Relaxed point defects in YBi3O6 (R-3)

Each is one defect in a periodic cell, named by the atoms that it adds and removes. Nearby atoms may have rearranged, and its site needn't be the most stable one. Unless it was free, the lattice is the bulk crystal's, which may come from another functional.

Cr in place of one Y atom (Bi18CrO36Y5, atomic moments summing to 2.7 μB), loosely relaxed in r2SCAN:
60
Lattice="5.1894 -8.9883 0 -5.1894 -8.9883 0 0 0 -11.1256" pbc="T T T"
O -1.394 -13.293 -10.459
O 1.828 -12.539 -10.459
O -0.421 -10.133 -10.465
O 3.633 -8.766 -9.829
O -4.206 -7.756 -9.836
O 0.582 -1.466 -9.831
Bi 0.788 -8.376 -9.702
Bi -2.462 -5.489 -9.708
Bi 1.675 -4.119 -9.701
Y 0.001 -11.989 -9.237
Bi -0.822 -15.755 -8.94
Bi 3.68 -10.822 -8.934
Bi -2.848 -9.387 -8.94
O -0.984 -7.474 -8.799
O 1.77 -6.109 -8.808
O -0.79 -4.412 -8.813
O 0.664 -13.841 -8.122
O -1.946 -11.663 -8.123
O 1.264 -10.479 -8.123
Y 0.002 -5.989 -7.381
O -0.499 -16.18 -6.855
O -3.37 -9.463 -6.851
O 3.891 -10.351 -6.843
Bi -2.435 -11.545 -6.051
Bi 0.832 -14.316 -6.044
Bi 1.587 -10.107 -6.047
O -1.696 -5.791 -5.851
O 1.029 -4.608 -5.877
O 0.655 -7.556 -5.833
Y 0 -0.002 -5.562
O 1.698 -12.187 -5.274
O -0.655 -10.425 -5.291
O -1.027 -13.376 -5.245
Bi -1.583 -7.872 -5.079
Bi 2.434 -6.434 -5.074
Bi -0.831 -3.667 -5.081
O 3.37 -8.521 -4.274
O -3.892 -7.627 -4.283
O 0.503 -1.801 -4.27
Y 0 -11.992 -3.744
O -1.261 -7.503 -3.003
O 1.947 -6.316 -3.003
O -0.665 -4.141 -3.004
O 0.792 -13.569 -2.312
O -1.769 -11.872 -2.316
O 0.985 -10.505 -2.326
Bi 2.85 -8.595 -2.186
Bi -3.68 -7.158 -2.193
Bi 0.824 -2.224 -2.185
Y 0.001 -5.992 -1.888
Bi -1.673 -13.863 -1.424
Bi 2.464 -12.491 -1.418
Bi -0.788 -9.604 -1.423
O -0.58 -16.514 -1.295
O 4.207 -10.224 -1.287
O -3.631 -9.215 -1.297
O 0.422 -7.847 -0.659
O -1.826 -5.44 -0.666
O 1.396 -4.689 -0.666
Cr 0.001 -0.002 0.001

Cr in place of one Y atom (Bi18CrO36Y5, charge -3, atomic moments summing to 2 μB), loosely relaxed in r2SCAN:
60
Lattice="5.1894 -8.9883 0 -5.1894 -8.9883 0 0 0 -11.1256" pbc="T T T"
Y -0.02 -17.916 -11.047
O 1.671 -12.552 -10.466
O -1.487 -13.086 -10.437
O -0.321 -10.167 -10.431
O -3.774 -7.637 -10.049
Bi 0.781 -8.314 -9.778
Bi -2.548 -5.555 -9.753
Bi 1.56 -3.908 -9.766
O 3.479 -8.66 -9.488
O 0.554 -1.326 -9.301
Y -0.045 -11.984 -9.091
O 1.643 -5.98 -9.101
O -0.988 -7.316 -9.019
O -0.837 -4.289 -8.88
Bi 3.703 -10.762 -8.661
Bi -2.868 -9.023 -8.584
Bi -1.229 -15.625 -8.449
O 0.575 -13.862 -7.959
O -1.976 -11.806 -7.955
O 1.154 -10.45 -7.909
Y -0.052 -5.87 -7.5
O 0.261 -16.56 -6.923
O 3.967 -10.198 -6.624
O 1.107 -4.352 -6.381
O -3.577 -9.856 -6.343
O 0.549 -7.672 -6.211
O -1.806 -5.969 -6.098
Bi 1.02 -14.671 -6.032
Bi -2.589 -11.715 -5.977
Bi 1.444 -9.82 -5.928
Cr -5.148 -9.019 -5.558
Bi 2.601 -6.196 -5.476
Bi -1.627 -8.042 -5.275
O -0.529 -10.45 -5.188
O -0.91 -13.722 -5.079
Bi -1.084 -3.324 -5.137
O 1.964 -12.01 -4.888
O 3.676 -8.043 -4.705
O -3.89 -7.866 -4.449
O -0.246 -1.508 -4.173
Y 0.038 -12.13 -3.751
O -1.345 -7.422 -3.174
O -0.617 -4.121 -3.145
O 1.987 -6.535 -2.817
Bi 2.92 -8.424 -2.723
Bi -3.597 -7.259 -2.407
O -1.705 -11.946 -2.305
Bi 0.737 -2.327 -2.325
O 0.719 -13.64 -2.221
O 0.937 -10.663 -2.207
Y -0.023 -5.989 -1.946
O -0.663 -16.559 -1.625
O -3.571 -9.27 -1.562
Bi 2.384 -12.444 -1.358
Bi -0.799 -9.741 -1.36
Bi -1.648 -13.864 -1.339
O -0.818 -1.743 -0.99
O 1.298 -4.479 -0.795
O 0.385 -7.877 -0.733
O -1.855 -5.497 -0.689

Cr in place of one Y atom (Bi18CrO36Y5, charge -2, atomic moments summing to 2.7 μB), loosely relaxed in r2SCAN:
60
Lattice="5.1894 -8.9883 0 -5.1894 -8.9883 0 0 0 -11.1256" pbc="T T T"
Y -0.038 -17.903 -11.073
O -1.469 -13.088 -10.485
O 1.711 -12.483 -10.465
O -0.438 -10.123 -10.385
O -3.926 -7.558 -9.96
Bi -2.535 -5.538 -9.758
Bi 1.605 -3.879 -9.79
Bi 0.688 -8.305 -9.742
O 3.457 -8.644 -9.532
O 0.591 -1.29 -9.299
Y -0.03 -11.988 -9.124
O -1.024 -7.232 -8.981
O 1.665 -5.914 -9.04
O -0.864 -4.211 -8.796
Bi 3.661 -10.803 -8.698
Bi -1.262 -15.635 -8.537
Bi -3.235 -8.901 -8.351
O 0.621 -13.873 -8.002
O -2.017 -11.89 -8.037
O 1.232 -10.526 -7.92
Y -0.062 -5.816 -7.47
O 0.45 -16.73 -7.103
O 3.977 -10.276 -6.644
O -3.604 -9.952 -6.305
O -1.909 -6.022 -6.175
O 1.107 -4.358 -6.245
Bi 1.011 -14.703 -6.087
O 0.543 -7.579 -6.115
Bi -2.519 -11.789 -6.012
Bi 1.524 -9.875 -5.931
Cr 0.04 -0.106 -5.536
Bi 2.626 -6.23 -5.443
O -0.485 -10.403 -5.189
Bi -1.515 -8.064 -5.232
O -0.918 -13.668 -5.051
Bi -1.056 -3.331 -5.135
O 1.96 -11.967 -4.931
O 3.675 -8.105 -4.737
O -3.915 -7.913 -4.463
O -0.269 -1.521 -4.167
Y 0.058 -12.088 -3.739
O -1.283 -7.458 -3.188
O -0.6 -4.113 -3.129
O 1.968 -6.6 -2.924
Bi 2.92 -8.474 -2.745
Bi -3.639 -7.274 -2.443
O -1.691 -11.892 -2.293
Bi 0.764 -2.367 -2.298
O 0.713 -13.607 -2.206
O 0.946 -10.606 -2.203
Y -0.002 -5.992 -1.949
O -0.644 -16.566 -1.682
O -3.56 -9.25 -1.53
Bi -1.609 -13.839 -1.386
Bi 2.421 -12.435 -1.359
Bi -0.809 -9.709 -1.363
O 1.329 -4.459 -0.854
O -0.77 -1.799 -0.931
O 0.379 -7.838 -0.683
O -1.831 -5.459 -0.699

Cr in place of one Y atom (Bi18CrO36Y5, charge +2, atomic moments summing to 0.9 μB), loosely relaxed in r2SCAN:
60
Lattice="5.1894 -8.9883 0 -5.1894 -8.9883 0 0 0 -11.1256" pbc="T T T"
Cr -5.02 -8.905 -11.121
O -0.524 -10.044 -10.387
O -1.404 -13.379 -10.274
O 2.023 -12.517 -10.337
O -4.233 -7.703 -10.345
O 3.73 -8.95 -10.239
O 0.71 -1.352 -10.206
Bi 0.856 -8.496 -9.726
Bi -2.394 -5.448 -9.745
Bi 1.629 -4.031 -9.649
Y 0.053 -11.949 -9.266
Bi 3.65 -10.801 -9.022
O -0.579 -4.661 -8.942
Bi -0.998 -15.41 -8.848
Bi -2.532 -9.38 -8.814
O 1.544 -10.38 -8.454
O -0.848 -7.825 -8.495
O 2.062 -5.877 -8.473
O 0.342 -13.844 -8.105
O -1.711 -11.212 -8.062
Y 0.075 -6.082 -7.293
O 3.845 -10.196 -6.911
O -0.563 -16.065 -6.784
O -3.333 -9.425 -6.77
Bi 0.733 -14.462 -5.951
Bi 1.834 -9.998 -5.968
Bi -2.581 -11.373 -5.913
O -1.677 -5.673 -5.94
O 1.048 -4.69 -5.764
O 0.641 -7.618 -5.693
Y -0.013 -17.947 -5.543
O -1.035 -13.457 -5.077
Bi -1.382 -8.053 -5.053
Bi -1.087 -3.794 -5.085
O 1.826 -12.015 -5.046
Bi 2.47 -6.124 -4.998
O -0.924 -10.323 -4.932
O 3.208 -9.13 -4.384
O 0.795 -16.241 -4.329
O -4.187 -10.574 -4.306
Y -0.026 -12.002 -3.659
O -1.073 -7.687 -3.003
O -1.002 -4.331 -3.034
O 1.981 -5.959 -2.946
O 0.793 -13.707 -2.34
Bi 2.8 -8.908 -2.254
Bi -3.873 -6.994 -2.296
Bi 0.948 -2.221 -2.264
O -1.813 -11.999 -2.233
O 0.947 -10.506 -2.233
Y 0.004 -6.037 -1.88
O 4.096 -10.465 -1.568
Bi 2.557 -12.543 -1.513
Bi -0.86 -9.526 -1.468
O -0.591 -16.661 -1.427
Bi -1.752 -13.97 -1.369
O -3.739 -9.296 -1.379
O 0.357 -7.899 -0.668
O -1.809 -5.469 -0.649
O 1.37 -4.808 -0.487

Mn in place of one Bi atom (Bi17MnO36Y6, charge +2, atomic moments summing to 1.9 μB), loosely relaxed in r2SCAN:
60
Lattice="5.1894 -8.9883 0 -5.1894 -8.9883 0 0 0 -11.1256" pbc="T T T"
Y -0.041 -17.84 -11.096
O -1.411 -12.932 -10.596
O 1.913 -12.444 -10.468
O -0.52 -10.053 -10.401
Bi 0.77 -8.466 -9.689
Bi -2.579 -5.442 -9.708
Bi 1.849 -4.133 -9.732
O 0.026 -15.895 -9.644
O 0.649 -1.593 -9.573
O 3.467 -8.765 -9.418
Y 0.085 -11.907 -9.237
Bi 3.847 -11.166 -8.772
Bi -2.643 -9.519 -8.755
O 2.419 -6.261 -8.842
O -0.834 -4.462 -8.82
O -0.927 -7.544 -8.72
Mn 3.871 -7.239 -8.689
O -1.931 -11.512 -8.127
O 1.036 -10.193 -8.106
O 1.317 -13.326 -8.022
Y -0.032 -6.048 -7.347
O 4.272 -7.502 -7.076
O -3.204 -9.268 -6.732
O -0.964 -1.818 -6.735
Bi 1.117 -14.127 -6.1
O 0.938 -7.652 -6.061
Bi -2.391 -11.704 -5.967
Bi 1.428 -9.882 -6.044
O 1.122 -4.648 -5.988
O -1.703 -5.915 -5.948
Y 0.032 -0.113 -5.583
O -0.904 -13.229 -5.499
O -0.594 -10.375 -5.299
Bi -1.732 -7.996 -5.068
Bi 2.527 -6.422 -5.107
Bi -0.793 -3.605 -5.122
O 1.826 -12.404 -5.034
O 3.342 -8.58 -4.432
O -3.792 -7.855 -4.305
O 0.516 -1.907 -4.338
Y 0.014 -11.947 -3.712
O 1.851 -6.453 -3.074
O -1.324 -7.519 -2.948
O -0.455 -4.035 -2.92
O -2 -12.184 -2.743
O 0.924 -10.377 -2.413
Bi 2.762 -8.626 -2.368
Bi -3.619 -6.996 -2.255
Bi 0.854 -2.435 -2.266
O 0.576 -13.423 -2.096
Y -0.011 -5.994 -1.854
O -0.609 -16.444 -1.624
Bi -1.596 -13.908 -1.469
Bi 2.456 -12.406 -1.426
O 4.187 -10.315 -1.37
Bi -0.907 -9.455 -1.433
O -3.269 -8.642 -0.878
O 0.336 -7.87 -0.701
O -1.935 -5.389 -0.747
O 1.308 -4.581 -0.619

Mn in place of one Bi atom (Bi17MnO36Y6, atomic moments summing to 3.8 μB), loosely relaxed in r2SCAN:
60
Lattice="5.1894 -8.9883 0 -5.1894 -8.9883 0 0 0 -11.1256" pbc="T T T"
Y 5.048 -8.807 -11.05
O 1.854 -12.684 -10.439
O -0.341 -10.12 -10.443
O 3.04 -9.39 -10.286
O -1.353 -13.692 -10.024
O 0.301 -16.029 -9.851
Bi 1.044 -8.622 -9.674
Bi -2.64 -5.583 -9.711
O 0.455 -1.424 -9.64
Bi 1.664 -4.205 -9.521
Y 0.04 -11.995 -9.245
Bi 3.671 -11.06 -8.967
O -0.627 -4.807 -8.975
Bi -2.545 -9.37 -8.804
Mn -0.919 -15.111 -8.717
O 1.367 -10.462 -8.264
O 2.176 -5.988 -8.338
O -0.958 -7.977 -8.194
O 0.695 -13.764 -8.113
O -1.809 -11.273 -8.141
Y 0.058 -6.19 -7.366
O -0.495 -15.962 -7.033
O 3.815 -10.228 -6.936
O -3.318 -9.413 -6.811
Bi 1.791 -10.029 -6.062
Bi 0.823 -14.398 -6.037
O -1.699 -5.648 -5.987
Bi -2.609 -11.362 -5.948
O 1.018 -4.686 -5.792
Y -0.024 -17.845 -5.731
O 0.665 -7.575 -5.62
O -1.06 -13.398 -5.167
O 1.809 -12.059 -5.15
Bi -1.359 -8.064 -5.072
Bi 2.483 -6.071 -5.055
Bi -1.073 -3.824 -5.086
O -0.921 -10.327 -5.004
O 0.902 -16.265 -4.469
O 3.287 -9.062 -4.504
O -4.116 -10.441 -4.389
Y -0.022 -12.001 -3.715
O -1.061 -4.466 -3.068
O -0.972 -7.71 -3.01
O 1.997 -5.826 -2.968
Bi 2.773 -8.876 -2.457
O 0.878 -13.656 -2.437
O 1.022 -10.492 -2.399
Bi -3.845 -6.985 -2.423
O -1.766 -12.001 -2.269
Bi 1.046 -2.057 -2.349
O -0.672 -16.379 -1.754
Y 0.009 -6.059 -1.823
O 4.183 -10.315 -1.747
Bi 2.575 -12.627 -1.503
Bi -0.738 -9.516 -1.465
Bi -1.763 -14.021 -1.382
O -3.561 -9.216 -1.411
O 0.513 -7.926 -0.665
O -1.9 -5.578 -0.672
O 1.419 -4.889 -0.431

Mn in place of one Bi atom (Bi17MnO36Y6, charge -2, atomic moments summing to 2.1 μB), loosely relaxed in r2SCAN:
60
Lattice="5.1894 -8.9883 0 -5.1894 -8.9883 0 0 0 -11.1256" pbc="T T T"
Y -0.12 -17.745 -10.971
O -0.442 -10.194 -10.567
O -1.314 -13.268 -10.502
O 1.836 -12.537 -10.504
O -3.732 -7.682 -9.889
Bi 0.833 -8.511 -9.82
Bi -2.556 -5.507 -9.676
Bi 1.813 -4.191 -9.68
O 0.616 -1.551 -9.614
O 3.505 -8.622 -9.381
Y 0.052 -11.984 -9.196
Bi 3.835 -11.078 -8.877
Bi -2.659 -9.275 -8.89
O -0.921 -7.597 -8.801
O 1.841 -6.243 -8.755
O -0.695 -4.37 -8.815
O 1.046 -10.213 -8.244
O 1.256 -13.452 -8.018
O -1.823 -11.855 -8.012
Mn 3.223 -7.391 -7.979
Y -0.046 -6.043 -7.413
O -0.586 -16.281 -6.879
O 4.094 -10.608 -6.812
O -3.221 -9.17 -6.819
Bi 1.854 -9.42 -6.371
O -1.875 -5.889 -6.153
Bi 1.155 -14.31 -6.09
Bi -2.495 -11.635 -6.013
O 0.973 -4.714 -5.879
O 0.547 -7.606 -5.839
Y -5.139 -8.992 -5.608
O -1.183 -13.23 -5.213
Bi 2.537 -6.225 -5.166
O -0.969 -10.347 -5.074
Bi -1.619 -8.078 -5.13
Bi -0.913 -3.594 -5.073
O 1.848 -12.582 -4.954
O 3.315 -8.523 -4.469
O -3.916 -7.657 -4.342
O 0.305 -1.802 -4.238
Y 0.059 -11.904 -3.839
O 1.828 -6.47 -3.066
O -1.402 -7.466 -3.002
O -0.673 -4.15 -3.002
O 0.96 -10.436 -2.422
Bi 2.689 -8.496 -2.396
O -1.712 -11.798 -2.292
Bi -3.631 -7.153 -2.304
O 0.613 -13.511 -2.213
Bi 0.721 -2.23 -2.156
Y -0.031 -6.001 -1.867
O -0.751 -16.373 -1.505
Bi -1.572 -13.813 -1.463
Bi 2.432 -12.504 -1.453
Bi -0.865 -9.654 -1.526
O -3.649 -9.198 -1.508
O 4.112 -10.376 -1.229
O 0.477 -7.916 -0.84
O -1.931 -5.473 -0.722
O 1.331 -4.695 -0.597

Mn in place of one Bi atom (Bi17MnO36Y6, charge -4, atomic moments summing to 3.8 μB), loosely relaxed in r2SCAN:
60
Lattice="5.1894 -8.9883 0 -5.1894 -8.9883 0 0 0 -11.1256" pbc="T T T"
O 3.021 -8.683 -10.639
O 1.748 -12.502 -10.426
O -0.31 -10.168 -10.427
O -3.701 -7.707 -10.143
Bi 1.797 -3.656 -10.07
O -1.541 -13.834 -9.968
Bi 1.057 -8.334 -9.782
Bi -2.612 -5.883 -9.612
O 0.403 -1.285 -9.486
Y -0.09 -12.098 -9.279
O -0.832 -7.028 -9.013
Bi -2.813 -9.57 -8.944
Bi 3.437 -11.224 -8.781
Mn -1.315 -14.98 -8.435
O 2.094 -6.491 -8.387
O 0.341 -14.078 -8.327
O -1.959 -11.693 -7.997
O -1.317 -4.155 -8.028
O 1.336 -11.021 -7.945
Y 0.189 -5.747 -7.495
O -0.772 -15.987 -6.855
O 3.775 -10.3 -6.851
O -3.47 -9.653 -6.819
Bi 1.205 -14.794 -6.361
Bi 1.641 -10.004 -5.999
O 1.306 -4.503 -5.976
Bi -2.574 -11.469 -5.949
O 0.602 -7.432 -5.913
Y 5.077 -8.919 -5.685
O -1.482 -5.68 -5.614
O -0.562 -10.568 -5.264
Bi -1.405 -7.814 -5.194
Bi 2.556 -6.283 -5.087
Bi -0.973 -3.588 -5.105
O 2.118 -11.753 -4.776
O -4.014 -7.472 -4.503
O 3.224 -8.64 -4.426
O 0.549 -1.679 -4.425
O -1.442 -13.641 -4.009
Y 0.148 -12.059 -3.734
O -1.182 -7.487 -3.106
O 1.933 -6.407 -2.969
O -0.663 -4.108 -3.042
Bi -3.676 -7.085 -2.428
Bi 0.87 -2.203 -2.376
O 0.977 -10.425 -2.307
Bi 2.694 -8.684 -2.26
O 0.891 -13.576 -2.227
O -1.524 -11.682 -2.154
Y -0.028 -5.982 -1.87
O -0.606 -16.307 -1.754
Bi -1.692 -13.985 -1.833
O -3.595 -9.181 -1.685
O 4.23 -10.32 -1.579
Bi -0.851 -9.698 -1.363
Bi 2.521 -12.526 -1.283
O 1.412 -4.535 -0.947
O 0.551 -7.739 -0.63
O -1.819 -5.475 -0.59
Y 5.077 -8.829 -0.025

Mn in place of one Bi atom (Bi17MnO36Y6, charge -3, atomic moments summing to 4.6 μB), loosely relaxed in r2SCAN:
60
Lattice="5.1894 -8.9883 0 -5.1894 -8.9883 0 0 0 -11.1256" pbc="T T T"
Y -0.05 -17.832 -11.042
O -0.404 -10.217 -10.564
O -1.318 -13.289 -10.487
O 1.843 -12.546 -10.513
O -3.716 -7.741 -9.912
Bi 0.857 -8.548 -9.769
Bi -2.531 -5.491 -9.67
Bi 1.77 -4.151 -9.683
O 3.504 -8.805 -9.578
O 0.616 -1.561 -9.595
Y 0.051 -12.031 -9.183
Bi 3.773 -11.001 -8.889
Bi -2.675 -9.304 -8.867
O 1.838 -6.134 -8.752
O -0.706 -4.449 -8.836
O -0.909 -7.67 -8.742
O 1.137 -10.306 -8.297
Mn 3.344 -7.395 -8.147
O 1.254 -13.523 -8.036
O -1.797 -11.93 -7.945
Y -0.04 -6.071 -7.403
O 4.05 -10.509 -6.829
O -3.309 -9.137 -6.843
O -0.568 -16.039 -6.732
Bi 1.817 -9.387 -6.34
O -1.918 -5.941 -6.187
Bi 1.124 -14.365 -6.076
Bi -2.558 -11.68 -5.981
O 0.991 -4.719 -5.906
O 0.428 -7.576 -5.731
Y -0.006 -17.88 -5.635
Bi 2.549 -6.259 -5.179
O -1.284 -13.251 -5.074
Bi -1.643 -8.084 -5.102
Bi -0.979 -3.564 -5.109
O -1.045 -10.367 -5.045
O 1.91 -12.606 -4.844
O 3.272 -8.508 -4.445
O -4.006 -7.553 -4.315
O 0.23 -1.76 -4.287
Y 0.089 -11.87 -3.853
O 1.903 -6.436 -3.057
O -0.655 -4.158 -3.059
O -1.394 -7.435 -2.998
O 0.963 -10.398 -2.422
Bi 2.675 -8.467 -2.37
Bi -3.646 -7.119 -2.29
O 0.629 -13.514 -2.208
O -1.643 -11.758 -2.229
Bi 0.748 -2.254 -2.249
Y -0.006 -5.99 -1.88
O -3.632 -9.221 -1.596
O -0.719 -16.379 -1.496
Bi -1.553 -13.787 -1.45
Bi 2.462 -12.505 -1.464
Bi -0.85 -9.639 -1.5
O 4.172 -10.471 -1.252
O 0.539 -7.896 -0.824
O -1.872 -5.433 -0.73
O 1.343 -4.667 -0.632

Mn in place of one Bi atom (Bi17MnO36Y6, charge -1, atomic moments summing to 4.6 μB), loosely relaxed in r2SCAN:
60
Lattice="5.1894 -8.9883 0 -5.1894 -8.9883 0 0 0 -11.1256" pbc="T T T"
Y -0.045 -17.821 -11.018
O -1.373 -13.297 -10.503
O 1.786 -12.578 -10.5
O -0.392 -10.184 -10.505
O -3.827 -7.669 -9.78
Bi 0.805 -8.494 -9.711
Bi -2.559 -5.502 -9.65
Bi 1.753 -4.104 -9.679
O 3.468 -8.725 -9.569
O 0.596 -1.538 -9.576
Y 0.002 -12.041 -9.232
Bi 3.795 -11.001 -8.837
Bi -2.687 -9.205 -8.817
O 1.862 -6.105 -8.755
O -0.762 -4.374 -8.774
O -0.971 -7.553 -8.743
Mn 3.63 -7.098 -8.436
O 1.034 -13.645 -8.069
O 1.005 -10.349 -8.093
O -1.915 -12.017 -8.045
Y 0.002 -5.996 -7.394
O 4.132 -10.561 -6.801
O -3.26 -8.973 -6.784
O -0.823 -16.105 -6.648
Bi 0.973 -14.246 -6.068
Bi -2.441 -11.786 -6.03
Bi 1.403 -10.021 -6.046
O 0.832 -7.629 -6.03
O -1.806 -5.904 -6
O 1 -4.51 -5.968
Y -0.021 -17.929 -5.631
O 1.672 -12.262 -5.266
O -0.627 -10.435 -5.339
O -1.101 -13.302 -5.245
Bi -1.724 -7.941 -5.144
Bi 2.532 -6.492 -5.107
Bi -0.845 -3.542 -5.11
O -3.828 -7.668 -4.352
O 3.355 -8.483 -4.325
O 0.37 -1.793 -4.304
Y 0.005 -11.983 -3.716
O -1.371 -7.469 -2.983
O 1.888 -6.466 -2.985
O -0.633 -4.13 -3.013
O -1.773 -11.85 -2.355
O 0.926 -10.41 -2.449
O 0.775 -13.558 -2.342
Bi 2.747 -8.549 -2.265
Bi -3.607 -7.124 -2.278
Bi 0.776 -2.236 -2.228
Y -0.019 -6 -1.876
O -0.696 -16.362 -1.48
Bi -0.841 -9.592 -1.463
O -3.571 -9.199 -1.505
Bi -1.687 -13.874 -1.448
Bi 2.481 -12.529 -1.43
O 4.148 -10.327 -1.363
O 0.412 -7.875 -0.69
O -1.899 -5.47 -0.706
O 1.386 -4.698 -0.672

Mn in place of one Bi atom (Bi17MnO36Y6, charge +1, atomic moments summing to 2.9 μB), loosely relaxed in r2SCAN:
60
Lattice="5.1894 -8.9883 0 -5.1894 -8.9883 0 0 0 -11.1256" pbc="T T T"
Y 0.005 -17.812 -11.053
O -1.368 -13.123 -10.521
O 1.88 -12.459 -10.498
O -0.536 -10.092 -10.434
Bi 0.778 -8.467 -9.69
Bi -2.582 -5.442 -9.71
Bi 1.833 -4.219 -9.702
O 0.228 -16.118 -9.501
O 3.441 -8.765 -9.479
O 0.616 -1.523 -9.54
Y 0.059 -11.926 -9.252
Bi 3.827 -11.099 -8.79
Bi -2.657 -9.498 -8.758
O -0.826 -4.465 -8.847
O -0.93 -7.578 -8.686
Mn 3.879 -7.229 -8.681
O 2.117 -6.233 -8.741
O -1.919 -11.501 -8.109
O 1.039 -10.215 -8.103
O 1.296 -13.343 -8.047
Y 0.052 -6.039 -7.407
O 4.137 -7.463 -6.978
O -3.216 -9.268 -6.738
O -0.992 -1.76 -6.748
Bi 1.116 -14.117 -6.113
Bi -2.396 -11.689 -5.973
Bi 1.431 -9.897 -6.042
O 0.909 -7.637 -6.002
O -1.675 -5.856 -5.955
O 1.099 -4.565 -6.018
Y 0.023 -0.056 -5.616
O -0.914 -13.228 -5.502
O -0.581 -10.359 -5.284
Bi -0.781 -3.594 -5.155
O 1.796 -12.355 -5.094
Bi -1.713 -7.94 -5.109
Bi 2.552 -6.455 -5.114
O 3.362 -8.535 -4.395
O -3.792 -7.773 -4.355
O 0.507 -1.851 -4.34
Y 0.003 -11.952 -3.717
O -1.316 -7.488 -2.996
O 1.905 -6.451 -3.027
O -0.417 -4.043 -2.953
O -1.972 -12.157 -2.698
O 0.955 -10.445 -2.372
Bi 2.795 -8.608 -2.327
Bi -3.587 -6.988 -2.267
Bi 0.829 -2.399 -2.29
O 0.621 -13.46 -2.162
Y -0.004 -5.999 -1.868
O -0.606 -16.421 -1.591
Bi -1.621 -13.939 -1.472
Bi 2.436 -12.411 -1.448
O 4.22 -10.29 -1.396
Bi -0.902 -9.479 -1.432
O -3.238 -8.678 -0.926
O -1.951 -5.419 -0.776
O 0.31 -7.874 -0.705
O 1.354 -4.698 -0.608

Mn in place of one Bi atom (Bi17MnO36Y6, charge +3, atomic moments summing to 1 μB), loosely relaxed in r2SCAN:
60
Lattice="5.1894 -8.9883 0 -5.1894 -8.9883 0 0 0 -11.1256" pbc="T T T"
O -1.537 -12.73 -10.621
O 1.883 -12.423 -10.494
O -0.518 -9.989 -10.327
Bi -2.625 -5.404 -9.769
Bi 1.646 -3.827 -9.79
O -0.086 -15.905 -9.72
O 0.623 -1.821 -9.74
Bi 0.865 -8.516 -9.648
O 3.457 -8.866 -9.456
Y 0.041 -11.899 -9.247
Bi 3.727 -11.226 -8.751
O 2.354 -6.582 -8.845
O -0.859 -4.538 -8.844
Bi -2.518 -9.348 -8.729
Mn 3.847 -7.355 -8.723
O -0.841 -7.772 -8.565
O -1.889 -11.35 -8.139
O 1.218 -10.196 -8.149
O 1.339 -13.267 -8.033
Y -0.025 -6.072 -7.33
O 4.348 -7.587 -7.161
O -0.98 -1.79 -6.756
O -3.118 -9.177 -6.701
Bi 1.124 -14.094 -6.111
Bi -2.364 -11.638 -5.996
Bi 1.477 -9.863 -6
O 0.962 -7.664 -6.026
O -1.702 -5.933 -5.959
O 1.133 -4.711 -5.978
Y 0.072 -0.134 -5.556
O -0.902 -13.202 -5.52
O -0.594 -10.36 -5.288
Bi 2.517 -6.368 -5.073
Bi -0.767 -3.622 -5.133
O 1.824 -12.407 -4.992
Bi -1.7 -7.997 -5.019
O 3.333 -8.675 -4.453
O 0.614 -1.973 -4.419
O -3.768 -7.881 -4.257
Y -0.02 -11.956 -3.706
O 1.847 -6.377 -3.065
O -0.444 -4.034 -2.963
O -1.284 -7.542 -2.856
O -2.067 -12.207 -2.746
O 0.919 -10.399 -2.381
Bi 2.777 -8.66 -2.376
Bi 0.926 -2.481 -2.303
Bi -3.636 -6.993 -2.233
O 0.498 -13.415 -2.064
Y -0.004 -5.956 -1.83
O -0.58 -16.508 -1.636
Bi 2.445 -12.353 -1.47
Bi -1.611 -13.869 -1.393
O 4.064 -10.331 -1.38
Bi -0.903 -9.397 -1.396
O -3.233 -8.632 -0.848
O -1.926 -5.346 -0.743
O 1.19 -4.347 -0.673
O 0.37 -7.825 -0.589
Y 5.171 -8.962 -0.019

Mn in place of one Bi atom (Bi17MnO36Y6, charge +4), loosely relaxed in r2SCAN:
60
Lattice="5.1894 -8.9883 0 -5.1894 -8.9883 0 0 0 -11.1256" pbc="T T T"
O -1.644 -12.603 -10.717
O -0.551 -9.879 -10.297
O 3.011 -9.47 -10.326
O 1.944 -12.522 -10.232
O 0.503 -1.854 -10.022
Bi -2.442 -5.581 -9.886
Bi 1.453 -3.769 -9.864
Bi 0.993 -8.499 -9.726
O -0.236 -16.183 -9.644
Y -0.116 -11.86 -9.353
O -0.6 -4.902 -9.131
Bi 3.418 -10.952 -8.856
Bi -2.509 -9.299 -8.749
Mn -0.807 -15.359 -8.374
O -1.017 -7.829 -8.347
O 2.785 -6.134 -8.3
O 0.068 -13.945 -8.194
O 1.301 -10.35 -8.222
O -1.8 -11.198 -8.069
Y 0.059 -6.163 -7.391
O -0.309 -16.073 -6.965
O 3.713 -9.762 -6.973
O -3.212 -9.414 -6.625
Bi 1.742 -9.771 -6.018
O 0.88 -7.78 -6.012
O -1.635 -5.757 -5.984
Bi -2.54 -11.408 -5.936
Bi 1.101 -14.444 -5.827
O 1.006 -4.803 -5.846
Y -5.168 -8.99 -5.509
Bi -0.926 -3.784 -5.191
Bi -1.502 -8.085 -5.09
Bi 2.56 -6.202 -5.021
O -0.717 -13.797 -4.892
O -0.94 -10.359 -4.912
O 1.888 -12.748 -4.797
O -3.869 -7.255 -4.606
O 0.788 -1.855 -4.542
O 3.233 -8.735 -4.446
Y -0.007 -12.017 -3.633
O -0.504 -4.122 -3.128
O -1.227 -7.66 -2.996
O 1.927 -6.29 -3.029
O -2.016 -12.277 -2.715
Bi 0.896 -2.535 -2.454
Bi 2.757 -8.732 -2.356
O 1.215 -10.614 -2.302
Bi -3.699 -6.793 -2.209
O 0.63 -13.437 -1.886
Y -0.004 -6.026 -1.901
O 4.272 -10.272 -1.791
O -0.509 -16.461 -1.661
Bi -1.701 -13.889 -1.365
Bi -1.084 -9.339 -1.354
Bi 2.417 -12.234 -1.349
O -3.135 -8.554 -0.825
O -1.98 -5.605 -0.802
O 0.356 -7.872 -0.658
O 1.141 -4.45 -0.742
Y 5.124 -9.045 -0.106
